Relaxed structures from a DFT study of interstitial As at the Σ5 (310)[001] symmetric tilt grain boundary in diamond-cubic Si

They can include metastable forms and reference structures, such as a clean host or a free molecule. Learned potentials proposed many of the starting structures, and made any amorphous part.

A periodic cell (AsSi144, net moment 1 μB), relaxed in r2SCAN:
145
Lattice="5.4442 8.6081 0 -5.4442 8.6081 0 0 0 31.271" pbc="T T T"
Si -0.594 3.313 0.477
Si -0.595 11.924 0.477
Si -2.394 10.369 0.995
Si 3.05 10.37 0.998
Si -1.601 5.354 1.072
Si -1.599 13.967 1.072
Si -0.177 7.127 1.78
Si -0.169 15.736 1.778
Si 1.209 2.905 1.97
Si 1.207 11.514 1.973
Si -1.484 8.912 2.635
Si 3.965 8.911 2.63
Si 2.482 4.657 2.812
Si 2.485 13.26 2.82
Si -0.116 1.952 3.641
Si 1.161 6.397 3.585
Si -0.12 10.562 3.642
Si 1.167 15.006 3.584
Si -1.514 3.712 4.431
Si -2.869 8.089 4.391
Si 2.576 8.087 4.381
Si -1.517 12.331 4.42
Si -0.179 5.467 5.278
Si 1.237 9.753 5.348
Si -0.174 14.077 5.274
Si -4.209 9.756 5.354
Si -1.532 7.183 6.136
Si 3.91 7.183 6.125
Si -2.865 11.505 6.15
Si 2.583 11.488 6.166
Si -0.153 0.263 7.026
Si 1.194 4.609 6.987
Si -0.142 8.87 7.024
Si 1.211 13.219 6.976
Si -1.486 10.631 7.826
Si -2.886 6.311 7.87
Si 2.558 6.309 7.857
Si 3.941 10.609 7.867
Si -0.165 3.745 8.705
Si -4.245 8.011 8.745
Si 1.208 8.009 8.749
Si -0.129 12.351 8.693
Si -2.864 9.764 9.499
Si -1.536 5.439 9.612
Si 2.586 9.735 9.576
Si -1.519 14.033 9.572
Si 1.219 2.856 10.37
Si 1.243 11.48 10.39
Si -0.164 7.15 10.457
Si -0.18 15.749 10.452
Si -1.501 8.95 11.206
Si 2.579 4.516 11.294
Si 3.938 8.897 11.313
Si -2.864 4.536 11.371
Si -0.099 2.034 12.113
Si 1.224 6.222 12.129
Si -0.118 10.675 12.096
Si 1.144 14.829 12.165
Si -2.949 8.017 12.78
Si 2.485 7.997 12.94
Si -1.46 3.684 13.115
Si -1.546 12.284 13.075
Si -4.219 9.695 13.81
Si 1.207 9.747 13.794
Si -0.076 5.43 13.919
Si -0.29 14.08 13.924
Si -1.5 7.215 14.373
Si 3.821 7.295 14.71
Si -2.408 10.867 14.802
Si 3.069 10.874 14.791
Si -0.598 9.272 15.29
Si 4.889 9.299 15.343
Si -3.279 6.658 15.724
Si 0.675 13.505 15.982
Si 0.835 5.098 16.106
Si 2.653 6.629 16.628
Si 1.859 3.029 16.714
Si 1.876 11.603 16.676
As -2.043 7.583 17.408
Si 0.424 9.823 17.388
Si 0.442 1.246 17.46
Si -0.961 14.08 17.607
Si -0.855 5.536 17.749
Si 1.756 8.071 18.302
Si -2.27 3.807 18.444
Si -2.227 12.331 18.485
Si -3.831 8.192 18.738
Si -0.917 2.055 19.233
Si -0.908 10.576 19.243
Si 0.49 6.403 19.42
Si 0.314 14.978 19.367
Si 3.137 8.935 20.055
Si 1.767 13.269 20.137
Si 1.845 4.638 20.185
Si -2.326 9.011 20.312
Si 0.435 2.921 20.983
Si 0.43 11.502 20.96
Si -0.962 7.24 21.071
Si 4.437 7.241 21.063
Si 1.795 9.796 21.826
Si -2.318 5.498 21.873
Si 3.144 5.492 21.931
Si -3.665 9.88 21.995
Si -0.942 3.77 22.694
Si -5.038 8.109 22.743
Si -0.911 12.372 22.709
Si 0.421 8.106 22.75
Si -3.683 6.368 23.576
Si 1.751 6.358 23.605
Si 3.152 10.664 23.567
Si -2.281 10.723 23.675
Si 0.404 4.615 24.433
Si 0.436 13.223 24.429
Si -0.931 8.972 24.474
Si 4.5 8.958 24.465
Si -2.314 7.239 25.275
Si 3.128 7.23 25.291
Si 1.81 11.526 25.319
Si 1.794 2.955 25.379
Si -0.98 5.494 26.104
Si -0.966 14.097 26.1
Si 0.441 1.203 26.175
Si 0.452 9.811 26.181
Si -3.662 8.055 27.016
Si 1.783 8.051 27.029
Si -2.305 3.815 27.069
Si -2.302 12.444 27.103
Si 0.385 6.286 27.815
Si 0.39 14.896 27.81
Si -0.898 2.12 27.874
Si -0.895 10.731 27.874
Si -2.213 8.979 28.631
Si 3.23 8.98 28.639
Si 1.745 4.641 28.842
Si 1.746 13.238 28.82
Si -0.941 7.231 29.487
Si 4.505 7.23 29.485
Si 0.444 2.837 29.68
Si 0.444 11.447 29.681
Si -3.576 9.668 30.38
Si 1.867 9.672 30.385
Si -2.779 6.076 30.459
Si 2.663 6.09 30.469
Si -4.58 7.625 30.981
Si 0.859 7.633 30.987

A periodic cell (AsSi144, net moment 1 μB), relaxed in r2SCAN:
145
Lattice="5.4442 8.6081 0 -5.4442 8.6081 0 0 0 31.271" pbc="T T T"
Si -0.733 3.417 0.385
Si -0.733 12.025 0.388
Si -2.532 10.47 0.907
Si 2.912 10.469 0.904
Si -1.738 5.459 0.984
Si -1.742 14.066 0.981
Si -0.306 7.228 1.689
Si -0.313 15.837 1.693
Si 1.07 3.009 1.883
Si 1.074 11.617 1.882
Si -1.613 9.015 2.544
Si 3.827 9.017 2.549
Si 2.351 4.754 2.734
Si 2.352 13.363 2.734
Si 1.033 6.501 3.499
Si 1.031 15.108 3.499
Si -0.25 2.057 3.558
Si -0.245 10.662 3.556
Si -1.645 3.822 4.349
Si -2.997 8.191 4.299
Si 2.446 8.19 4.308
Si -1.641 12.425 4.345
Si -0.301 5.572 5.197
Si -0.303 14.177 5.197
Si -4.332 9.859 5.266
Si 1.109 9.86 5.272
Si -1.659 7.291 6.047
Si 3.788 7.287 6.052
Si -2.979 11.592 6.084
Si 2.458 11.599 6.089
Si 1.092 4.713 6.896
Si 5.178 8.975 6.944
Si 1.074 13.322 6.909
Si -0.272 8.976 6.95
Si -3.008 6.417 7.78
Si 2.442 6.414 7.791
Si -1.618 10.72 7.79
Si 3.836 10.723 7.776
Si -0.242 3.843 8.617
Si -0.271 12.459 8.637
Si -4.361 8.119 8.671
Si 1.086 8.116 8.668
Si -1.624 5.535 9.485
Si -2.978 9.843 9.494
Si 2.469 9.849 9.47
Si -1.649 14.155 9.535
Si 1.124 2.974 10.322
Si 1.12 11.575 10.309
Si -0.289 7.249 10.373
Si -0.284 15.871 10.386
Si -1.615 9.009 11.222
Si 3.814 9.032 11.21
Si 2.5 13.238 11.217
Si 2.467 4.643 11.29
Si -0.236 2.176 12.04
Si -0.212 10.747 12.038
Si 1.135 14.94 12.024
Si 1.041 6.334 12.086
Si 2.372 8.088 12.815
Si -3.054 8.103 12.851
Si -1.625 3.826 13.022
Si -1.571 12.408 13.032
Si -4.35 9.83 13.717
Si 1.1 9.82 13.755
Si -0.141 14.137 13.805
Si -0.339 5.618 13.879
Si 3.863 7.259 14.382
Si -1.721 7.421 14.63
Si -2.522 10.997 14.705
Si 2.941 10.987 14.698
Si 4.715 9.373 15.206
Si -0.713 9.46 15.256
Si 0.652 5.059 15.944
Si 0.768 13.763 15.975
Si 2.618 6.383 16.121
Si -2.917 6.735 16.524
Si 1.709 3.069 16.601
Si 1.749 11.728 16.6
As 2.43 8.598 16.714
Si 0.266 1.311 17.305
Si 0.207 10.053 17.375
Si -1.077 5.589 17.509
Si -1.075 14.134 17.451
Si -3.857 8.165 18.186
Si -2.375 3.844 18.377
Si -2.429 12.466 18.373
Si 1.366 8.411 18.718
Si -1.061 2.089 19.147
Si -1.131 10.746 19.195
Si 0.183 15.143 19.171
Si 0.175 6.489 19.269
Si 1.616 4.774 20.031
Si -2.494 8.997 19.969
Si 1.6 13.387 19.996
Si 2.985 9.126 20.209
Si 0.276 3.009 20.858
Si 4.311 7.335 20.942
Si 0.268 11.638 20.877
Si -1.169 7.331 20.967
Si -3.816 9.899 21.728
Si -2.513 5.591 21.773
Si 2.962 5.604 21.772
Si 1.617 9.984 21.882
Si -1.103 3.874 22.579
Si 0.24 8.216 22.641
Si -1.102 12.486 22.593
Si 0.253 16.811 22.63
Si -3.855 6.462 23.489
Si 1.596 6.475 23.474
Si -2.453 10.769 23.464
Si 2.999 10.823 23.565
Si 0.253 4.724 24.307
Si 0.245 13.33 24.333
Si -1.104 9.067 24.366
Si 4.348 9.068 24.361
Si 1.638 3.027 25.205
Si -2.476 7.332 25.18
Si 2.968 7.34 25.175
Si 1.637 11.667 25.276
Si -1.126 5.595 25.998
Si -1.137 14.207 26.006
Si 0.291 1.303 26.07
Si 0.285 9.917 26.078
Si -3.818 8.155 26.923
Si 1.626 8.159 26.919
Si -2.457 3.938 27.002
Si -2.468 12.526 26.961
Si 0.235 6.39 27.711
Si 0.231 14.998 27.717
Si -1.047 2.224 27.773
Si -1.056 10.833 27.775
Si -2.367 9.079 28.538
Si 3.079 9.082 28.535
Si 1.594 4.734 28.721
Si 1.594 13.352 28.745
Si -1.089 7.331 29.391
Si 4.355 7.335 29.393
Si 0.297 2.939 29.583
Si 0.293 11.549 29.584
Si -3.721 9.773 30.291
Si 1.722 9.771 30.287
Si -2.927 6.188 30.38
Si 2.52 6.177 30.365
Si -4.731 7.735 30.895
Si 0.718 7.727 30.887

A periodic cell (AsSi144, net moment 1 μB), relaxed in r2SCAN:
145
Lattice="5.4442 8.6081 0 -5.4442 8.6081 0 0 0 31.271" pbc="T T T"
Si -1.205 3.493 0.15
Si -1.2 12.109 0.149
Si -3.008 10.567 0.671
Si 2.434 10.556 0.679
Si -2.208 5.536 0.76
Si 3.236 5.541 0.757
Si -0.789 7.319 1.459
Si -0.791 15.931 1.459
Si 0.593 3.103 1.652
Si 0.596 11.71 1.654
Si -2.092 9.122 2.303
Si 3.348 9.114 2.323
Si 1.863 4.857 2.502
Si 1.864 13.464 2.507
Si -0.744 2.171 3.329
Si 0.545 6.605 3.272
Si -0.738 10.775 3.328
Si 0.545 15.217 3.267
Si -3.496 8.323 4.044
Si -2.139 3.936 4.129
Si 1.945 8.308 4.077
Si -2.138 12.539 4.118
Si 0.609 1.373 5.04
Si -0.803 5.696 4.973
Si 0.615 9.987 5.048
Si -0.808 14.305 4.961
Si -2.157 7.446 5.779
Si 3.276 7.412 5.824
Si 1.952 3.117 5.855
Si 1.95 11.735 5.871
Si 0.579 4.843 6.685
Si -0.78 9.119 6.724
Si 4.646 9.115 6.711
Si 0.567 13.47 6.676
Si -3.53 6.612 7.49
Si 1.924 6.555 7.572
Si -2.135 10.862 7.56
Si 3.316 10.864 7.57
Si -0.777 3.998 8.409
Si -4.903 8.276 8.437
Si -0.795 12.612 8.396
Si 0.575 8.268 8.452
Si -2.148 5.76 9.173
Si -3.537 10.01 9.247
Si 3.275 5.696 9.319
Si 1.945 10.002 9.274
Si 0.592 3.149 10.131
Si 0.586 11.741 10.072
Si -0.801 7.421 10.163
Si 4.624 7.424 10.173
Si 1.937 13.505 10.851
Si -2.202 9.143 10.959
Si 3.294 9.186 11.026
Si 1.928 4.845 11.091
Si -0.849 10.907 11.73
Si -0.759 2.314 11.849
Si 0.554 6.579 11.922
Si 0.53 15.098 11.858
Si -2.105 4.139 12.539
Si -3.575 8.216 12.645
Si 1.885 8.351 12.721
Si -2.135 12.565 12.825
Si 0.462 10.088 13.448
Si 0.596 1.349 13.529
Si -0.78 5.753 13.696
Si -0.796 14.329 13.685
Si 1.711 11.991 13.989
Si -2.205 7.518 14.416
Si 3.206 7.473 14.448
Si -3.012 11.114 14.505
Si -1.214 9.57 15.028
Si 4.467 9.293 15.173
As 3.302 11.31 15.522
Si 0.408 13.653 15.663
Si 0.249 5.152 15.8
Si -3.327 6.689 16.308
Si 2.095 6.675 16.343
Si 1.295 3.138 16.438
Si 1.284 11.608 16.725
Si 0.005 1.274 17.222
Si -0.198 9.858 17.173
Si -1.515 5.554 17.337
Si -1.453 14.121 17.259
Si 1.181 8.116 18.01
Si -4.182 8.09 18.053
Si -2.771 12.434 18.177
Si 2.654 12.48 18.357
Si -0.188 6.488 19.029
Si -1.491 10.666 18.979
Si 4.006 10.666 18.96
Si -0.181 15.086 18.991
Si 1.22 4.734 19.81
Si -2.852 8.953 19.817
Si 2.564 8.989 19.756
Si 1.195 13.39 19.927
Si -0.116 2.98 20.671
Si 3.901 7.305 20.702
Si -0.137 11.593 20.677
Si -1.508 7.302 20.771
Si -4.215 9.869 21.536
Si 1.235 9.885 21.52
Si -2.88 5.603 21.628
Si 2.557 5.577 21.551
Si -1.497 3.851 22.381
Si -0.137 8.197 22.437
Si -1.515 12.457 22.38
Si -0.171 16.793 22.406
Si 1.201 6.452 23.264
Si -2.868 10.758 23.269
Si 2.582 10.764 23.259
Si 1.181 15.081 23.298
Si -0.157 4.717 24.104
Si -1.504 9.064 24.147
Si 3.932 9.057 24.134
Si -0.167 13.324 24.104
Si 1.221 3.027 25.002
Si 2.554 7.337 24.963
Si -2.895 7.353 24.98
Si 1.223 11.638 24.994
Si -0.142 1.314 25.849
Si -1.55 5.605 25.776
Si -1.549 14.208 25.782
Si -0.137 9.927 25.856
Si -4.245 8.181 26.712
Si 1.2 8.172 26.698
Si -2.895 12.547 26.749
Si 2.55 12.55 26.741
Si -0.205 6.417 27.49
Si -1.481 10.859 27.549
Si 3.957 10.856 27.541
Si -0.202 15.024 27.492
Si -2.809 9.124 28.324
Si 2.633 9.118 28.316
Si 1.155 4.766 28.501
Si 1.161 13.375 28.501
Si -1.536 7.369 29.162
Si 3.909 7.369 29.16
Si -0.162 2.986 29.354
Si -0.155 11.597 29.358
Si -3.383 6.23 30.14
Si 2.061 6.229 30.136
Si -4.178 9.827 30.064
Si 1.268 9.822 30.063
Si 0.26 7.781 30.66
Si 0.26 16.393 30.66

A periodic cell (AsSi144, net moment 1 μB), relaxed in r2SCAN:
145
Lattice="5.4442 8.6081 0 -5.4442 8.6081 0 0 0 31.271" pbc="T T T"
Si -0.755 3.451 0.367
Si -0.756 12.056 0.367
Si -2.561 10.506 0.891
Si 2.884 10.508 0.889
Si -1.765 5.492 0.969
Si -1.764 14.097 0.969
Si -0.34 7.27 1.673
Si -0.34 15.874 1.675
Si 1.042 3.047 1.871
Si 1.041 11.655 1.87
Si -1.65 9.058 2.537
Si 3.798 9.059 2.531
Si 2.317 4.798 2.721
Si 2.314 13.408 2.719
Si -0.288 2.105 3.547
Si 0.997 6.546 3.483
Si -0.29 10.714 3.548
Si 0.99 15.15 3.491
Si -1.687 3.868 4.338
Si -3.049 8.242 4.293
Si 2.404 8.245 4.287
Si -1.689 12.477 4.347
Si -0.347 5.626 5.18
Si -0.351 14.232 5.198
Si -4.383 9.915 5.269
Si 1.064 9.911 5.262
Si -1.71 7.339 6.034
Si 3.736 7.353 6.04
Si -3.039 11.657 6.091
Si 2.407 11.655 6.08
Si 1.023 4.782 6.901
Si -0.336 9.032 6.93
Si 1.028 13.376 6.913
Si 5.115 9.043 6.951
Si -3.055 6.476 7.78
Si 2.378 6.496 7.774
Si -1.669 10.779 7.787
Si 3.761 10.79 7.79
Si -0.33 3.928 8.627
Si -0.323 12.515 8.642
Si -4.403 8.181 8.661
Si 0.999 8.184 8.661
Si -1.716 5.618 9.536
Si -3.037 9.915 9.491
Si 2.361 9.92 9.471
Si -1.699 14.231 9.495
Si 1.057 3.049 10.3
Si -0.36 7.339 10.397
Si 1.037 11.661 10.365
Si -0.317 15.924 10.37
Si 3.742 9.046 11.141
Si 2.394 4.751 11.23
Si -1.698 9.097 11.246
Si 2.386 13.353 11.299
Si -0.378 2.211 11.933
Si 0.986 6.421 12.096
Si -0.329 10.846 12.092
Si 1.014 15.075 12.135
Si 2.372 8.143 12.809
Si -3.109 8.239 12.921
Si -1.655 3.871 13.009
Si -1.663 12.594 12.993
Si -4.543 9.943 13.643
Si 1.133 9.896 13.663
Si -0.353 5.631 13.89
Si -0.338 14.326 13.935
Si -3.051 11.485 14.521
Si 3.666 7.485 14.636
Si -1.759 7.403 14.655
Si 2.899 11.077 14.691
Si 4.66 9.524 15.235
Si -0.098 8.94 15.374
As -2.122 9.952 15.947
Si 0.674 13.789 16.016
Si 0.591 5.394 16.053
Si 1.491 3.338 16.643
Si -3.002 6.771 16.551
Si 2.505 6.797 16.555
Si 1.747 11.773 16.598
Si 0.227 1.419 17.322
Si 0.506 9.907 17.43
Si -1.114 14.204 17.518
Si -1.155 5.708 17.58
Si -3.903 8.227 18.18
Si 1.734 8.159 18.342
Si -2.395 12.44 18.322
Si -2.369 3.88 18.378
Si -1.041 10.687 19.078
Si -1.069 2.12 19.166
Si 0.212 15.153 19.208
Si 0.261 6.545 19.253
Si -2.46 9.009 19.924
Si 1.653 4.762 20.005
Si 1.614 13.391 19.996
Si 3.058 9.009 20.07
Si 0.28 11.617 20.823
Si 0.305 3.018 20.852
Si -1.124 7.351 20.935
Si 4.371 7.321 20.983
Si -2.466 5.598 21.74
Si -3.777 9.905 21.699
Si 1.64 9.917 21.733
Si 2.987 5.594 21.759
Si -1.08 3.872 22.561
Si -5.134 8.209 22.635
Si 0.26 8.219 22.62
Si -1.074 12.47 22.561
Si -2.433 10.772 23.448
Si -3.807 6.46 23.468
Si 1.61 6.468 23.451
Si 3.007 10.783 23.459
Si 0.264 4.724 24.294
Si -1.082 9.072 24.347
Si 4.368 9.072 24.333
Si 0.273 13.329 24.292
Si 2.983 7.343 25.147
Si 1.652 3.032 25.186
Si -2.451 7.337 25.168
Si 1.656 11.643 25.201
Si -1.112 5.597 25.984
Si -1.119 14.208 25.969
Si 0.295 1.316 26.05
Si 0.297 9.924 26.055
Si -3.812 8.165 26.898
Si 1.637 8.166 26.895
Si -2.459 12.538 26.94
Si -2.457 3.932 26.952
Si 0.24 6.402 27.695
Si 0.231 15.01 27.689
Si -1.047 2.236 27.753
Si -1.049 10.845 27.751
Si -2.371 9.099 28.519
Si 3.076 9.098 28.518
Si 1.598 4.747 28.704
Si 1.592 13.358 28.705
Si -1.095 7.348 29.367
Si 4.348 7.346 29.369
Si 0.286 2.962 29.566
Si 0.283 11.57 29.565
Si -2.938 6.201 30.347
Si 2.506 6.199 30.349
Si -3.734 9.792 30.271
Si 1.71 9.793 30.268
Si -4.742 7.75 30.872
Si 0.702 7.752 30.871

A periodic cell (Si144), relaxed in r2SCAN:
144
Lattice="5.4442 8.6081 0 -5.4442 8.6081 0 0 0 31.271" pbc="T T T"
Si -0.759 3.453 0.37
Si -0.759 12.061 0.37
Si -2.564 10.509 0.894
Si 2.88 10.509 0.894
Si -1.769 5.496 0.971
Si -1.769 14.104 0.971
Si -0.341 7.273 1.678
Si -0.341 15.881 1.678
Si 1.04 3.051 1.875
Si 1.04 11.659 1.875
Si -1.648 9.062 2.543
Si 3.796 9.062 2.543
Si 2.316 4.802 2.727
Si 2.316 13.41 2.727
Si 0.994 6.549 3.495
Si 0.994 15.157 3.496
Si -0.287 2.109 3.556
Si -0.287 10.717 3.556
Si -3.038 8.243 4.305
Si 2.406 8.243 4.305
Si -1.686 3.872 4.352
Si -1.686 12.48 4.353
Si -0.346 5.628 5.2
Si -0.346 14.237 5.201
Si -4.377 9.915 5.275
Si 1.068 9.915 5.274
Si -1.703 7.347 6.06
Si 3.741 7.348 6.06
Si -3.032 11.656 6.099
Si 2.413 11.656 6.099
Si 1.031 4.777 6.917
Si 1.031 13.385 6.917
Si -0.316 9.039 6.958
Si 5.127 9.04 6.958
Si -3.056 6.48 7.802
Si 2.388 6.48 7.803
Si -1.663 10.784 7.802
Si 3.781 10.785 7.802
Si -0.315 3.921 8.648
Si -0.315 12.528 8.647
Si -4.412 8.184 8.688
Si 1.032 8.184 8.688
Si -1.701 5.614 9.545
Si -3.028 9.912 9.506
Si 2.416 9.912 9.506
Si -1.701 14.221 9.545
Si 1.072 3.045 10.33
Si 1.072 11.654 10.331
Si -0.342 7.331 10.406
Si -0.341 15.938 10.405
Si 2.411 4.716 11.301
Si -1.681 9.088 11.253
Si 3.764 9.087 11.251
Si 2.411 13.325 11.301
Si -0.28 2.242 12.049
Si -0.28 10.851 12.049
Si 1 6.411 12.109
Si 1 15.019 12.11
Si -3.121 8.157 12.879
Si 2.324 8.156 12.878
Si -1.641 3.897 13.062
Si -1.642 12.505 13.063
Si -4.397 9.908 13.731
Si 1.047 9.907 13.73
Si -0.333 5.685 13.926
Si -0.333 14.294 13.927
Si -1.761 7.461 14.634
Si 3.683 7.463 14.634
Si -2.555 11.056 14.712
Si 2.888 11.057 14.711
Si -0.751 9.504 15.235
Si 4.693 9.505 15.236
Si 0.702 5.2 16.005
Si 0.702 13.809 16.006
Si -2.937 6.752 16.53
Si 2.507 6.753 16.529
Si 1.713 3.158 16.606
Si 1.712 11.766 16.606
Si 0.284 1.381 17.314
Si 0.284 9.989 17.314
Si -1.096 5.602 17.511
Si -1.097 14.211 17.51
Si -3.853 8.2 18.178
Si 1.591 8.2 18.179
Si -2.374 3.852 18.363
Si -2.374 12.46 18.363
Si -1.052 2.105 19.131
Si -1.052 10.713 19.131
Si 0.229 6.545 19.192
Si 0.229 15.154 19.192
Si -2.464 9.019 19.94
Si 2.981 9.019 19.941
Si 1.629 4.782 19.989
Si 1.628 13.39 19.988
Si 0.287 3.026 20.836
Si 0.288 11.634 20.835
Si -1.126 7.347 20.91
Si 4.319 7.347 20.91
Si -2.471 5.607 21.734
Si 2.974 5.607 21.735
Si -3.799 9.915 21.696
Si 1.645 9.915 21.695
Si -1.09 3.878 22.552
Si -5.186 8.223 22.594
Si 0.258 8.223 22.593
Si -1.089 12.486 22.552
Si -3.84 6.478 23.438
Si 1.604 6.478 23.438
Si -2.446 10.782 23.438
Si 2.998 10.783 23.438
Si 0.257 4.734 24.283
Si -1.09 9.078 24.324
Si 4.353 9.078 24.324
Si 0.257 13.342 24.283
Si -2.473 7.35 25.142
Si 2.971 7.35 25.142
Si 1.643 3.041 25.18
Si 1.643 11.649 25.181
Si 0.284 1.323 26.041
Si -1.129 5.609 25.966
Si 0.284 9.931 26.041
Si -1.129 14.217 25.966
Si -2.468 3.938 26.936
Si -3.82 8.174 26.888
Si 1.624 8.174 26.888
Si -2.468 12.546 26.936
Si -1.057 2.243 27.745
Si 0.224 6.411 27.685
Si -1.057 10.851 27.745
Si 0.224 15.02 27.684
Si -2.38 9.105 28.513
Si 3.065 9.105 28.514
Si 1.585 4.756 28.698
Si 1.585 13.365 28.698
Si -1.103 7.354 29.366
Si 4.341 7.354 29.366
Si 0.277 2.968 29.563
Si 0.277 11.576 29.562
Si -2.944 6.205 30.346
Si 2.5 6.205 30.347
Si -3.739 9.799 30.27
Si 1.705 9.799 30.27
Si -4.749 7.757 30.871
Si 0.695 7.757 30.871

A periodic cell (AsSi144, net moment 0.3 μB), relaxed in r2SCAN:
145
Lattice="5.4442 8.6081 0 -5.4442 8.6081 0 0 0 31.271" pbc="T T T"
Si -1.206 3.493 0.146
Si -1.201 12.109 0.146
Si -3.009 10.567 0.668
Si 2.433 10.556 0.675
Si -2.209 5.536 0.756
Si 3.235 5.54 0.754
Si -0.79 7.319 1.456
Si -0.792 15.931 1.455
Si 0.592 3.103 1.649
Si 0.595 11.71 1.65
Si -2.093 9.122 2.3
Si 3.347 9.115 2.32
Si 1.862 4.857 2.499
Si 1.863 13.465 2.503
Si -0.745 2.171 3.326
Si 0.544 6.605 3.269
Si -0.74 10.775 3.325
Si 0.544 15.217 3.264
Si -3.498 8.324 4.041
Si -2.14 3.936 4.126
Si 1.943 8.308 4.074
Si -2.139 12.54 4.115
Si 0.608 1.374 5.037
Si -0.805 5.697 4.97
Si 0.613 9.988 5.046
Si -0.809 14.305 4.959
Si -2.159 7.446 5.777
Si 3.275 7.413 5.821
Si 1.951 3.118 5.853
Si 1.948 11.736 5.869
Si 0.578 4.844 6.682
Si -0.782 9.12 6.722
Si 4.645 9.117 6.708
Si 0.566 13.471 6.673
Si -3.531 6.613 7.489
Si 1.922 6.557 7.569
Si -2.138 10.865 7.559
Si 3.315 10.865 7.568
Si -0.779 3.999 8.406
Si -4.905 8.278 8.435
Si 0.574 8.27 8.449
Si -0.796 12.615 8.394
Si -2.148 5.761 9.172
Si -3.541 10.013 9.247
Si 3.273 5.698 9.316
Si 1.943 10.004 9.272
Si 0.586 3.152 10.132
Si 0.584 11.743 10.07
Si -0.802 7.423 10.161
Si 4.621 7.428 10.169
Si 1.935 13.507 10.85
Si -2.202 9.145 10.957
Si 3.292 9.189 11.024
Si 1.925 4.848 11.087
Si -0.85 10.911 11.729
Si -0.766 2.317 11.852
Si 0.554 6.583 11.92
Si 0.528 15.102 11.851
Si -2.115 4.143 12.547
Si -3.575 8.218 12.642
Si 1.886 8.354 12.721
Si -2.137 12.569 12.82
Si 0.463 10.098 13.449
Si 0.596 1.351 13.526
Si -0.781 5.755 13.692
Si -0.797 14.332 13.676
Si 1.698 12.004 14.007
Si -2.206 7.521 14.412
Si 3.206 7.478 14.446
Si -3.012 11.116 14.502
Si -1.214 9.572 15.025
Si 4.47 9.291 15.169
As 3.303 11.31 15.523
Si 0.411 13.653 15.654
Si 0.249 5.152 15.795
Si -3.325 6.689 16.303
Si 2.093 6.675 16.337
Si 1.295 3.139 16.433
Si 1.282 11.607 16.728
Si 0.007 1.274 17.218
Si -0.198 9.858 17.17
Si -1.512 5.556 17.332
Si -1.457 14.123 17.252
Si -4.182 8.089 18.047
Si 1.185 8.114 18.005
Si -2.772 12.436 18.173
Si 2.66 12.481 18.352
Si -0.186 6.488 19.026
Si -1.493 10.666 18.973
Si 4.009 10.665 18.955
Si -0.181 15.085 18.985
Si 1.22 4.732 19.808
Si -2.852 8.953 19.812
Si 2.566 8.99 19.75
Si 1.195 13.39 19.92
Si -0.115 2.979 20.669
Si 3.901 7.304 20.696
Si -0.137 11.592 20.671
Si -1.507 7.302 20.766
Si 2.558 5.576 21.547
Si -4.214 9.867 21.533
Si 1.236 9.884 21.514
Si -2.88 5.603 21.622
Si -1.498 3.85 22.377
Si -0.136 8.197 22.432
Si -1.514 12.456 22.375
Si -0.171 16.792 22.401
Si 1.202 6.451 23.26
Si -2.867 10.758 23.264
Si 2.582 10.763 23.254
Si 1.182 15.079 23.292
Si -0.157 4.717 24.1
Si -1.503 9.063 24.143
Si 3.932 9.056 24.129
Si -0.167 13.323 24.1
Si 1.222 3.027 24.997
Si 2.554 7.336 24.959
Si -2.895 7.353 24.975
Si 1.223 11.637 24.989
Si -0.142 1.313 25.844
Si -1.55 5.604 25.771
Si -1.549 14.207 25.778
Si -0.136 9.927 25.852
Si -4.245 8.18 26.707
Si 1.2 8.171 26.694
Si -2.895 12.546 26.744
Si 2.55 12.549 26.737
Si -0.205 6.417 27.486
Si -1.482 10.858 27.545
Si 3.957 10.855 27.537
Si -0.202 15.024 27.488
Si -2.809 9.123 28.319
Si 2.633 9.118 28.312
Si 1.155 4.766 28.497
Si 1.161 13.375 28.497
Si -1.537 7.368 29.158
Si 3.908 7.368 29.156
Si -0.163 2.986 29.35
Si -0.156 11.597 29.354
Si -3.384 6.23 30.136
Si 2.061 6.229 30.133
Si -4.178 9.827 30.06
Si 1.268 9.822 30.059
Si 0.26 7.781 30.656
Si 0.259 16.392 30.656
